Relaxed point defects in TlLu3V4O16 (P-4m2)

Each is one defect in a periodic cell, named by the atoms that it adds and removes. Nearby atoms may have rearranged, and its site needn't be the most stable one. Unless it was free, the lattice is the bulk crystal's, which may come from another functional.

V in place of one Tl atom (Lu12O64Tl3V17, charge +1, atomic moments summing to 0.9 μB), loosely relaxed in r2SCAN:
96
Lattice="7.013 7.013 -6.258 7.013 -7.013 -6.258 -7.013 7.013 -6.258" pbc="T T T"
O 6.949 5.9 -17.019
O 5.698 3.638 -15.186
O 8.316 3.636 -15.19
O 5.602 6.921 -14.668
V 7.008 3.562 -14.088
Lu 3.476 7.008 -14.099
O 3.501 2.186 -13.63
O 10.503 2.181 -13.614
O 3.465 4.809 -13.63
O 3.536 9.21 -13.635
O 7.02 2.209 -13.019
O 7.004 4.816 -12.905
Tl 6.975 0.019 -12.521
V 3.488 3.496 -12.521
O 1.866 0.011 -12.092
O 4.593 -0.002 -12.08
O 9.342 -0.005 -12.103
O 2.194 7.028 -12.054
O 4.808 7.001 -12.122
O 12.06 0 -12.038
O 2.181 3.503 -11.407
O 4.806 3.481 -11.418
O 9.214 3.519 -11.416
O 2.182 10.495 -11.431
V 3.25 -0.001 -11.012
V 10.631 -0.007 -10.979
Lu 7.009 3.448 -10.962
V 3.53 7.01 -10.968
Lu -0.002 3.585 -10.901
Lu -0.003 10.623 -10.946
O 7.007 1.25 -10.549
O -0.013 5.777 -10.537
O 7.006 -1.455 -10.339
O 6.956 5.565 -10.349
O -0.01 8.486 -10.342
O -0.038 1.534 -10.178
O 3.357 -1.315 -9.92
O 10.504 -1.317 -9.903
O 3.336 1.301 -9.899
O 10.532 1.299 -9.889
O 3.583 5.7 -9.866
O 3.585 8.315 -9.86
Lu 3.517 -3.498 -9.392
V 6.977 -0.054 -9.396
V -0.051 0.051 -9.43
Lu 3.493 3.488 -9.396
V 7.024 6.937 -9.362
V 0.024 7.085 -9.393
O 5.7 -3.697 -8.864
O 8.314 -3.702 -8.88
O 5.695 3.43 -8.902
O 8.316 3.44 -8.913
O -1.321 3.665 -8.872
O 1.309 3.66 -8.881
O 5.597 -0.003 -8.403
O 1.402 7.016 -8.392
O 1.282 -0.106 -8.346
O 8.305 -0.004 -8.288
O -1.305 7.011 -8.29
O 5.804 6.927 -8.096
Lu 3.448 -0.007 -7.88
Lu -3.484 7.011 -7.865
Lu 3.545 7.01 -7.855
V 7.013 -3.782 -7.767
V 7.009 3.533 -7.826
V -0.003 3.593 -7.789
O 3.544 -2.204 -7.382
O 3.474 2.194 -7.384
O -3.558 4.821 -7.368
O 3.533 4.824 -7.353
O 7.023 4.958 -6.779
O 7.03 -5.164 -6.68
O 7.008 -2.426 -6.716
O -0.006 2.238 -6.721
O 7.006 2.27 -6.67
O 0.007 4.867 -6.614
V 6.888 6.845 -6.355
V 3.517 -3.512 -6.263
Tl -0.004 0.011 -6.29
Tl 7.013 -0.048 -6.295
V -3.509 3.508 -6.264
V 3.499 3.501 -6.263
O 4.836 0.012 -5.876
O 2.209 -0.008 -5.821
O 4.824 3.515 -5.175
O 4.826 -3.544 -5.15
O -2.202 3.531 -5.142
O 2.194 3.492 -5.141
V 3.542 -0.002 -4.732
Lu -0.006 3.431 -4.643
O -0.066 1.248 -4.201
O 3.559 -1.316 -3.636
O 3.559 1.304 -3.626
Lu 3.509 -3.509 -3.135
Lu 3.486 3.497 -3.131
O 1.388 -0.062 -2.138

Tl in place of one O atom (Lu12O63Tl5V16, charge +1), loosely relaxed in r2SCAN:
96
Lattice="7.013 7.013 -6.258 7.013 -7.013 -6.258 -7.013 7.013 -6.258" pbc="T T T"
O 7.02 5.598 -16.519
O 5.706 3.369 -15.157
O 8.343 3.435 -15.166
O 5.717 7.085 -14.489
V 7.03 3.444 -14.076
Lu 3.593 6.975 -14.039
O 3.452 2.139 -13.679
O 10.533 2.13 -13.711
O 3.534 4.762 -13.554
O 3.483 9.19 -13.612
O 7.02 4.786 -13.009
O 7.07 2.162 -12.895
V 10.556 3.409 -12.553
Tl 13.192 0.217 -12.484
V 3.533 3.411 -12.511
O 10.818 -0.062 -12.218
O 4.636 0.022 -12.165
O 2.236 6.934 -12.176
O 4.86 7.006 -12.069
Tl 1.832 -0.617 -11.805
O 2.255 3.394 -11.365
O 4.868 3.414 -11.442
O 9.25 3.419 -11.434
O 2.196 10.609 -11.424
O 8.408 -0.291 -11.064
Lu 0.06 3.483 -10.966
V 3.508 6.951 -11.035
Lu 7.052 3.598 -10.949
Lu -0.03 10.476 -10.946
V 10.096 -0.091 -10.718
O 6.263 -1.215 -10.578
O 7.157 5.747 -10.544
O 0.135 8.309 -10.512
V 4.638 -0.192 -10.431
O 0.132 5.608 -10.376
O 0.093 1.364 -10.303
O 6.754 1.498 -10.268
O 3.466 5.618 -9.967
O 3.381 8.285 -9.972
O 3.579 -1.382 -9.87
O 3.83 1.194 -9.801
O 10.481 1.284 -9.789
O 10.67 -1.347 -9.718
V 7.146 0.048 -9.526
Lu 3.562 3.417 -9.397
Lu 10.545 3.469 -9.41
V 0.08 6.992 -9.428
Lu 3.528 10.43 -9.389
V 0.044 0.002 -9.29
O 8.32 -3.139 -9.015
O 5.707 -3.498 -8.919
O -1.293 3.503 -8.924
O 1.359 3.469 -8.897
O 8.363 3.511 -8.938
O 5.725 3.668 -8.924
O 5.603 7.074 -8.637
O 5.654 -0.103 -8.548
O -1.344 7.036 -8.475
O 8.407 0.019 -8.387
O 1.445 -0.012 -8.304
O 1.341 7.016 -8.227
Lu 3.491 6.944 -8.095
Lu -3.459 7.016 -7.999
V 7.048 -3.306 -7.854
V 0.027 3.483 -7.838
V 7.041 3.494 -7.836
Lu 3.527 -0.023 -7.741
O 3.505 4.785 -7.457
O 3.545 -2.254 -7.351
O -3.472 4.826 -7.367
O 3.532 2.172 -7.338
O 7.245 -4.59 -6.801
O 6.964 2.15 -6.732
O 0.023 2.204 -6.689
O 7.099 4.717 -6.676
O 0.019 4.808 -6.72
O 6.947 -2.059 -6.644
Tl -0.133 6.995 -6.438
Tl 7.062 0.046 -6.323
V -3.494 3.493 -6.274
V 3.516 3.53 -6.285
Tl 0.056 0.014 -6.24
O 4.873 -0.012 -5.862
O 2.263 -0.039 -5.825
O 4.867 -3.653 -5.2
O -2.193 3.425 -5.166
O 4.818 3.543 -5.161
O 2.204 3.573 -5.185
V 3.574 -0.027 -4.734
Lu -0.005 3.582 -4.701
O 0.202 1.465 -4.167
O 3.574 -1.35 -3.651
O 3.531 1.305 -3.669
V 0.097 0.071 -3.178
Lu 3.501 3.486 -3.125
O 1.373 -0.014 -2.057

Tl in place of one O atom (Lu12O63Tl5V16, charge +3), loosely relaxed in r2SCAN:
96
Lattice="7.013 7.013 -6.258 7.013 -7.013 -6.258 -7.013 7.013 -6.258" pbc="T T T"
O 7.047 5.547 -16.515
V 6.985 7.002 -15.629
O 5.676 3.412 -15.167
O 8.314 3.426 -15.161
O 5.64 7.061 -14.602
V 6.998 3.473 -14.077
Lu 3.531 6.96 -14.06
O 3.407 2.132 -13.622
O 10.514 2.153 -13.618
O 3.524 4.765 -13.609
O 3.454 9.189 -13.635
O 7.004 4.806 -12.982
O 7.007 2.183 -12.925
Tl 13.719 0.191 -12.663
V 3.483 3.449 -12.511
V 10.496 3.473 -12.519
Tl 0.05 7.047 -12.478
Tl 7.011 7.005 -12.51
V 3.517 10.474 -12.526
O 11.676 -0.076 -12.109
O 4.77 0.03 -12.105
O 2.233 6.958 -12.086
O 4.836 7.013 -12.078
O 9.095 -0.035 -12.003
Tl 2.042 -0.919 -11.642
O 4.804 3.444 -11.421
O 2.182 3.5 -11.392
O 9.192 3.478 -11.402
O 2.178 10.645 -11.401
V 3.533 6.985 -10.959
V 10.422 -0.033 -10.925
Lu -0.015 3.468 -10.943
Lu 6.991 3.555 -10.949
Lu -0.099 10.447 -10.93
O -0.029 1.245 -10.566
O 6.727 -1.251 -10.5
O 7.051 5.703 -10.462
O 0.057 8.311 -10.505
V 4.664 0.023 -10.392
O 6.827 1.358 -10.426
O 0.031 5.599 -10.423
O 3.704 -1.315 -9.9
O 3.663 1.272 -9.925
O 10.468 1.289 -9.858
O 3.548 5.678 -9.859
O 3.484 8.309 -9.883
O 10.467 -1.332 -9.823
V 7.084 0.029 -9.396
Lu 3.474 3.514 -9.393
Lu 10.49 3.473 -9.415
V 0.053 6.97 -9.434
Lu 3.499 10.439 -9.349
O 8.299 -3.313 -8.951
O 5.684 -3.487 -8.936
O 1.279 3.414 -8.921
O -1.348 3.451 -8.907
O 8.301 3.531 -8.893
O 5.674 3.568 -8.916
O 5.546 0.037 -8.57
O 1.352 0.069 -8.355
O -1.3 7.012 -8.376
O 1.389 6.985 -8.379
O 5.656 7.071 -8.402
O 8.37 -0.003 -8.313
Lu -3.413 7.04 -7.967
V 6.996 -3.386 -7.852
Lu 3.491 6.971 -7.859
V -0.027 3.463 -7.821
V 6.974 3.547 -7.814
Lu 3.419 -0.021 -7.709
O 3.476 -2.232 -7.386
O 3.497 2.171 -7.39
O 3.435 4.793 -7.375
O -3.499 4.851 -7.287
O 7.074 -4.698 -6.737
O 6.918 -2.094 -6.722
O -0.025 2.175 -6.678
O 6.958 2.199 -6.735
O -0.014 4.792 -6.711
O 6.965 4.845 -6.658
Tl 0.012 6.997 -6.419
V 3.468 3.483 -6.273
O 4.832 -0.022 -5.878
O 2.212 -0.04 -5.789
O 4.8 -3.55 -5.168
O -2.203 3.42 -5.166
O 2.166 3.475 -5.162
O 4.772 3.512 -5.155
V 3.554 -0.03 -4.716
Lu -0.009 3.518 -4.7
O 0.113 1.392 -4.139
O 3.571 -1.331 -3.61
O 3.559 1.293 -3.638
V 0.071 0.024 -3.136
Lu 3.48 3.494 -3.13
O 1.394 -0.025 -2.038

Tl in place of one O atom (Lu12O63Tl5V16, charge +5), loosely relaxed in r2SCAN:
96
Lattice="7.013 7.013 -6.258 7.013 -7.013 -6.258 -7.013 7.013 -6.258" pbc="T T T"
O 7.325 5.649 -16.729
Lu 10.545 3.452 -15.582
O 5.709 3.562 -15.164
O 8.323 3.491 -15.132
O 5.63 6.858 -14.757
Lu 3.501 6.979 -14.109
V 7.011 3.524 -14.042
O 3.478 2.213 -13.651
O 3.595 9.207 -13.68
O 10.586 2.163 -13.614
O 3.502 4.827 -13.606
O 6.966 2.185 -12.953
O 7.028 4.81 -12.873
Tl 13.623 0.265 -12.614
V 3.483 3.51 -12.511
V 10.491 3.49 -12.529
Tl 0.069 7.072 -12.476
V 3.569 10.41 -12.511
O 4.505 0.084 -12.176
O 11.641 -0.206 -12.115
O 4.877 7.03 -12.124
O 2.264 7.069 -12.111
O 9.052 0.14 -12
O 9.18 3.437 -11.416
O 2.169 3.535 -11.409
O 4.792 3.504 -11.394
O 2.205 10.426 -11.396
V 3.572 7.032 -10.988
V 10.372 -0.016 -10.935
Lu -0.016 3.528 -10.93
Lu 6.966 3.464 -10.93
Lu -0.123 10.444 -10.885
O 6.389 1.089 -10.589
V 4.538 0.237 -10.483
O -0.036 1.32 -10.519
O 0.066 5.657 -10.496
O 0.005 8.342 -10.459
O 7.213 -1.465 -10.357
O 7.22 5.571 -10.227
O 3.513 -1.228 -10.066
O 10.548 1.301 -9.876
O 3.492 1.382 -9.935
O 3.542 5.727 -9.893
O 3.55 8.337 -9.888
O 10.284 -1.303 -9.826
Lu 10.494 3.488 -9.476
Lu 10.512 -3.479 -9.39
V 7.006 -0.121 -9.409
V 0.017 0.021 -9.396
Lu 3.447 3.595 -9.38
V 0.056 6.977 -9.435
O 5.717 -3.507 -8.967
O 8.34 -3.547 -8.911
O 8.305 3.311 -8.885
O -1.37 3.549 -8.88
O 1.252 3.475 -8.902
O 5.694 3.561 -8.876
O 5.41 -0.25 -8.715
O 1.398 6.993 -8.397
O 5.673 7.015 -8.43
O 1.3 0.128 -8.289
O 8.263 0.213 -8.328
O -1.284 6.925 -8.345
Lu -3.405 7.143 -8.014
V 7.014 -3.42 -7.857
Lu 3.492 6.986 -7.892
V -0.048 3.498 -7.796
V 7.01 3.533 -7.804
Lu 3.394 -0.022 -7.724
O 3.443 -2.225 -7.412
O 3.559 2.18 -7.385
O 3.386 4.808 -7.391
O -3.625 4.921 -7.16
O 7.005 -2.058 -6.826
O 6.988 -4.673 -6.657
O -0.058 2.166 -6.697
O 6.88 2.24 -6.685
O -0.038 4.797 -6.634
O 7.177 4.891 -6.641
Tl -0.015 6.977 -6.44
V 3.493 3.498 -6.282
Tl 0.023 -0.022 -6.193
O 4.847 -0.058 -5.91
O 2.227 -0.031 -5.791
Tl -4.946 5.696 -5.496
O 4.787 -3.463 -5.164
O -2.16 3.429 -5.168
O 2.199 3.419 -5.172
O 4.794 3.625 -5.158
V 3.578 -0.023 -4.737
Lu 0.056 3.384 -4.673
O 0.219 1.226 -4.106
O 3.608 1.321 -3.676
O 3.506 -1.293 -3.582
V 0.165 -0.067 -2.997
O 1.386 0.008 -1.658

Tl in place of one O atom (Lu12O63Tl5V16, charge +2, atomic moments summing to 0.9 μB), loosely relaxed in r2SCAN:
96
Lattice="7.013 7.013 -6.258 7.013 -7.013 -6.258 -7.013 7.013 -6.258" pbc="T T T"
O 6.92 5.606 -16.604
V 7.007 6.994 -15.588
O 5.711 3.406 -15.176
O 8.346 3.528 -15.179
O 5.734 7.003 -14.445
V 7.034 3.487 -14.092
Lu 3.589 6.986 -14.03
O 10.485 2.185 -13.681
O 3.461 2.149 -13.648
O 3.52 4.783 -13.602
O 3.453 9.209 -13.57
O 7.076 2.17 -12.966
O 7.008 4.781 -12.958
Tl 13.41 0.086 -12.519
V 3.491 3.458 -12.523
V 10.513 3.464 -12.534
O 4.669 0.025 -12.173
O 11.153 0.023 -12.188
O 2.22 7.002 -12.155
O 4.843 7.036 -12.048
Tl 2.012 -0.722 -11.656
O 9.207 3.436 -11.419
O 2.192 3.486 -11.401
O 4.809 3.492 -11.432
O 2.219 10.713 -11.386
O 8.549 0.117 -11.133
Lu -0.002 3.478 -10.953
Lu 6.99 3.45 -10.954
V 3.495 7.041 -11.011
Lu -0.035 10.467 -10.95
V 10.234 0.022 -10.753
O 6.381 1.223 -10.572
O 0.094 5.635 -10.467
O 0.142 8.333 -10.458
O 6.654 -1.453 -10.358
V 4.715 0.19 -10.449
O -0.083 1.326 -10.386
O 7.111 5.586 -10.429
O 3.632 1.344 -9.905
O 3.476 5.72 -9.927
O 3.44 8.372 -9.937
O 10.588 -1.318 -9.774
O 3.867 -1.219 -9.838
O 10.651 1.307 -9.726
V 7.176 -0.068 -9.541
Lu 3.551 -3.468 -9.376
Lu 10.501 3.501 -9.402
Lu 3.484 3.556 -9.399
V 0.084 6.981 -9.442
O 8.298 3.293 -8.967
O 5.711 -3.649 -8.917
O 8.338 -3.429 -8.948
O -1.337 3.536 -8.883
O 1.295 3.494 -8.917
O 5.674 3.494 -8.911
O 5.703 0.087 -8.536
O -1.323 7.003 -8.465
O 5.655 7.013 -8.458
O 8.43 -0.079 -8.402
O 1.454 -0.038 -8.449
O 1.361 6.965 -8.255
Lu -3.435 7.044 -8.009
Lu 3.505 7.031 -8.041
V 7.028 -3.473 -7.838
Lu 3.523 -0.005 -7.781
V 7.002 3.41 -7.834
V -0.006 3.507 -7.814
O 3.524 -2.208 -7.359
O 3.489 2.212 -7.372
O -3.505 4.85 -7.375
O 3.469 4.847 -7.421
O 7.109 -4.739 -6.704
O 6.938 -2.154 -6.72
O 6.979 2.116 -6.68
O 0.024 2.188 -6.715
O 7.074 4.709 -6.735
O 0.017 4.816 -6.662
Tl -0.065 6.995 -6.45
Tl 7.05 -0.026 -6.328
V -3.482 3.525 -6.265
V 3.501 3.548 -6.292
Tl 0.034 -0.034 -6.227
O 2.234 -0.027 -5.868
O 4.853 -0.001 -5.879
O 4.812 -3.582 -5.171
O -2.168 3.474 -5.181
O 4.817 3.547 -5.188
O 2.205 3.571 -5.167
V 3.546 -0.011 -4.761
Lu 0.025 3.43 -4.686
O 0.157 1.285 -4.207
O 3.545 -1.325 -3.671
O 3.533 1.313 -3.679
V 0.1 -0.06 -3.139
Lu 3.515 3.501 -3.138
O 1.403 -0.061 -2.054

Tl in place of one O atom (Lu12O63Tl5V16, charge +4, atomic moments summing to 0.8 μB), loosely relaxed in r2SCAN:
96
Lattice="7.013 7.013 -6.258 7.013 -7.013 -6.258 -7.013 7.013 -6.258" pbc="T T T"
O 7.166 5.579 -16.614
Lu 10.542 3.473 -15.593
V 7.008 7.015 -15.637
O 5.697 3.494 -15.167
O 8.326 3.453 -15.137
O 5.636 6.958 -14.669
V 7.008 3.491 -14.059
Lu 3.513 6.988 -14.085
O 3.457 2.18 -13.63
O 10.565 2.174 -13.617
O 3.488 4.809 -13.613
O 3.527 9.224 -13.649
O 6.979 2.171 -12.941
O 7.02 4.796 -12.921
Tl 13.705 0.179 -12.651
V 3.474 3.494 -12.513
V 10.488 3.49 -12.521
Tl 0.056 7.049 -12.476
Tl 7.023 6.982 -12.489
V 3.537 10.476 -12.517
O 11.671 -0.138 -12.108
O 4.611 0.077 -12.142
O 2.244 7.049 -12.098
O 4.852 7.022 -12.107
O 9.082 0.102 -12.007
O 9.178 3.441 -11.409
O 2.167 3.516 -11.402
O 4.788 3.502 -11.408
O 2.192 10.57 -11.378
V 3.551 7.037 -10.976
V 10.406 -0.013 -10.933
Lu -0.023 3.491 -10.937
Lu 6.966 3.468 -10.939
Lu -0.11 10.437 -10.91
O 6.468 1.127 -10.559
O -0.004 1.276 -10.537
O 0.055 5.628 -10.482
O 0.015 8.325 -10.467
V 4.617 0.229 -10.444
O 7.172 -1.447 -10.346
O 7.123 5.588 -10.345
O 3.669 -1.219 -9.963
O 10.538 1.304 -9.863
O 3.555 1.376 -9.914
O 3.529 5.731 -9.878
O 3.53 8.353 -9.889
O 10.353 -1.309 -9.828
Lu 10.507 -3.495 -9.391
V 7.061 -0.088 -9.389
Lu 10.483 3.486 -9.445
Lu 3.448 3.594 -9.382
V 0.051 6.963 -9.437
O 5.711 -3.504 -8.96
O 8.331 -3.561 -8.918
O 8.287 3.363 -8.902
O -1.365 3.515 -8.897
O 1.258 3.467 -8.908
O 5.673 3.541 -8.892
O 5.504 -0.155 -8.624
O -1.295 6.934 -8.362
O 1.391 6.984 -8.392
O 5.655 7.022 -8.42
O 1.335 0.075 -8.325
O 8.326 0.199 -8.313
Lu -3.415 7.097 -7.993
V 7.012 -3.445 -7.855
Lu 3.49 7.001 -7.87
V -0.047 3.495 -7.808
V 6.985 3.528 -7.809
Lu 3.419 -0.019 -7.722
O 3.447 -2.22 -7.398
O 3.534 2.185 -7.382
O 3.4 4.816 -7.383
O -3.589 4.913 -7.221
O 7.017 -2.093 -6.802
O 6.975 -4.714 -6.676
O -0.048 2.167 -6.717
O 6.901 2.219 -6.695
O 7.086 4.867 -6.663
O -0.036 4.798 -6.647
Tl -0.003 6.975 -6.432
V 3.482 3.502 -6.278
O 4.845 -0.05 -5.898
O 2.223 -0.024 -5.792
Tl -4.939 5.91 -5.364
O 4.786 -3.479 -5.162
O 2.185 3.439 -5.168
O -2.179 3.468 -5.175
O 4.785 3.591 -5.157
V 3.569 -0.023 -4.729
Lu 0.028 3.41 -4.689
O 0.118 1.262 -4.185
O 3.603 1.31 -3.659
O 3.528 -1.31 -3.601
V 0.094 -0.051 -3.095
O 1.382 0.004 -1.911

Tl in place of one Lu atom (Lu11O64Tl5V16, charge -2), loosely relaxed in r2SCAN:
96
Lattice="7.013 7.013 -6.258 7.013 -7.013 -6.258 -7.013 7.013 -6.258" pbc="T T T"
O 7.014 5.571 -16.612
V 7.012 6.972 -15.651
O 5.685 3.507 -15.147
O 8.34 3.502 -15.149
O 5.653 7.028 -14.597
V 7.013 3.506 -14.069
Lu 3.511 7.01 -14.089
O 3.518 2.186 -13.639
O 10.512 2.186 -13.639
O 3.512 4.827 -13.638
O 3.477 9.202 -13.618
O 7.012 2.217 -12.933
O 7.017 4.797 -12.935
V 3.571 3.507 -12.532
V 10.454 3.506 -12.532
V 3.492 10.519 -12.523
O 2.186 -0.02 -12.087
O 4.775 0.009 -12.067
O 9.251 0.012 -12.066
O 11.838 -0.025 -12.09
O 2.186 7.035 -12.087
O 4.777 7.001 -12.065
O 2.317 3.502 -11.4
O 4.877 3.51 -11.418
O 9.149 3.503 -11.418
O 2.188 10.518 -11.406
V 3.479 0.002 -10.954
V 10.547 0.002 -10.954
V 3.479 7.01 -10.954
Tl -0.001 3.506 -10.95
Lu 7.013 3.507 -10.937
Lu 0 10.518 -10.937
O -0.005 1.212 -10.544
O 0.001 5.798 -10.543
O 7.016 -1.346 -10.412
O 7.011 1.361 -10.431
O 7.017 5.653 -10.433
O -0.004 8.451 -10.36
O 3.499 -1.321 -9.869
O 10.525 -1.32 -9.869
O 3.494 1.318 -9.858
O 10.536 1.318 -9.859
O 3.489 5.694 -9.859
O 3.502 8.333 -9.87
V 7.013 0.012 -9.383
Lu -3.493 3.506 -9.397
Lu 3.494 3.506 -9.396
V 7.013 7.001 -9.383
V -0.001 7.052 -9.395
Lu 3.503 10.519 -9.393
O 5.683 -3.504 -8.995
O 8.342 -3.509 -8.993
O 5.696 3.509 -8.887
O 8.332 3.506 -8.885
O -1.359 3.506 -8.784
O 1.359 3.505 -8.786
O 5.646 0.045 -8.35
O 8.381 0.049 -8.351
O 5.644 6.963 -8.352
O 1.359 0.018 -8.34
O -1.36 6.995 -8.341
O 1.358 7 -8.34
V 7.012 -3.506 -7.907
Lu 3.501 -0.002 -7.832
V 0 3.505 -7.751
V 7.014 3.507 -7.801
Lu -3.502 7.015 -7.832
Lu 3.501 7.015 -7.833
O 3.493 -2.186 -7.381
O 3.539 2.19 -7.359
O -3.537 4.823 -7.359
O 3.534 4.823 -7.359
O 7.008 -4.874 -6.896
O 7.014 -2.138 -6.896
O 7.012 2.197 -6.683
O 7.014 4.816 -6.68
O 0.001 2.208 -6.612
O 0.002 4.802 -6.612
Tl 0 0.005 -6.275
Tl 7.013 -0.017 -6.281
V 3.521 3.506 -6.265
Tl 0 7.007 -6.276
O 2.236 -0.005 -5.808
O 4.826 0.016 -5.831
O -2.208 3.506 -5.175
O 2.207 3.505 -5.174
O 4.695 -3.506 -5.143
O 4.825 3.507 -5.147
V 3.533 -0.002 -4.696
Lu -0.001 3.507 -4.695
O -0.002 1.347 -4.153
O 3.517 -1.319 -3.602
O 3.515 1.32 -3.612
Lu 3.509 3.506 -3.135
O 1.367 -0.045 -2.092
Tl -0.001 0.018 -0.023

Tl in place of one Lu atom (Lu11O64Tl5V16, charge -1, atomic moments summing to 0.9 μB), loosely relaxed in r2SCAN:
96
Lattice="7.013 7.013 -6.258 7.013 -7.013 -6.258 -7.013 7.013 -6.258" pbc="T T T"
O 7.014 5.601 -16.62
V 7.012 6.995 -15.646
O 5.688 3.506 -15.146
O 8.337 3.503 -15.147
O 5.656 7.034 -14.594
V 7.013 3.506 -14.068
Lu 3.507 7.013 -14.093
O 3.506 2.19 -13.63
O 10.523 2.19 -13.631
O 3.502 4.823 -13.63
O 3.479 9.204 -13.621
O 7.012 2.201 -12.946
O 7.016 4.811 -12.947
V 3.536 3.507 -12.524
V 10.489 3.506 -12.524
V 3.493 10.519 -12.523
O 2.193 -0.015 -12.086
O 4.797 0.006 -12.074
O 9.228 0.009 -12.073
O 11.832 -0.018 -12.087
O 2.193 7.03 -12.086
O 4.798 7.003 -12.073
O 2.264 3.504 -11.389
O 4.853 3.508 -11.423
O 9.173 3.504 -11.423
O 2.19 10.519 -11.403
V 3.493 0.001 -10.958
V 10.533 0.001 -10.959
Tl 0 3.505 -10.953
V 3.493 7.011 -10.958
Lu 7.013 3.507 -10.939
Lu 0 10.519 -10.931
O -0.004 1.263 -10.525
O 0.001 5.747 -10.523
O 7.015 -1.349 -10.423
O 7.011 1.359 -10.44
O 7.015 5.655 -10.441
O -0.003 8.421 -10.366
O 3.503 -1.317 -9.87
O 10.522 -1.317 -9.87
O 3.498 1.317 -9.866
O 10.531 1.317 -9.866
O 3.495 5.696 -9.866
O 3.504 8.33 -9.87
V 7.013 0.01 -9.389
Lu -3.5 3.506 -9.391
Lu 3.5 3.506 -9.39
V -0.001 7.03 -9.389
V 7.013 7.004 -9.389
O 5.689 -3.504 -8.978
O 8.337 -3.508 -8.977
O 5.699 3.508 -8.893
O 8.327 3.506 -8.893
O -1.354 3.506 -8.807
O 1.354 3.504 -8.807
O 5.65 0.034 -8.352
O 8.375 0.037 -8.352
O 5.65 6.976 -8.353
O 1.357 0.024 -8.337
O -1.358 6.989 -8.337
O 1.356 6.993 -8.336
V 7.013 -3.506 -7.888
Lu 3.505 0 -7.835
V 0 3.505 -7.766
V 7.013 3.507 -7.802
Lu -3.506 7.012 -7.835
Lu 3.505 7.012 -7.835
O 3.505 -2.19 -7.372
O 3.536 2.191 -7.363
O -3.534 4.822 -7.363
O 3.532 4.822 -7.362
O 7.01 -4.864 -6.854
O 7.015 -2.148 -6.853
O 7.013 2.196 -6.681
O 7.015 4.817 -6.679
O 0 2.197 -6.64
O 0.001 4.814 -6.64
Tl -0.001 0.004 -6.266
Tl 7.012 -0.014 -6.273
V 3.52 3.506 -6.264
Tl 0 7.008 -6.266
O 2.215 -0.005 -5.816
O 4.819 0.012 -5.828
O -2.204 3.506 -5.175
O 2.204 3.505 -5.174
O 4.748 -3.505 -5.132
O 4.823 3.507 -5.145
V 3.519 -0.002 -4.701
Lu 0 3.507 -4.695
O -0.002 1.349 -4.164
O 3.514 -1.317 -3.609
O 3.511 1.316 -3.612
Lu -3.507 3.506 -3.137
Lu 3.507 3.506 -3.137
O 1.362 -0.034 -2.093
Tl -0.001 0.014 -0.016
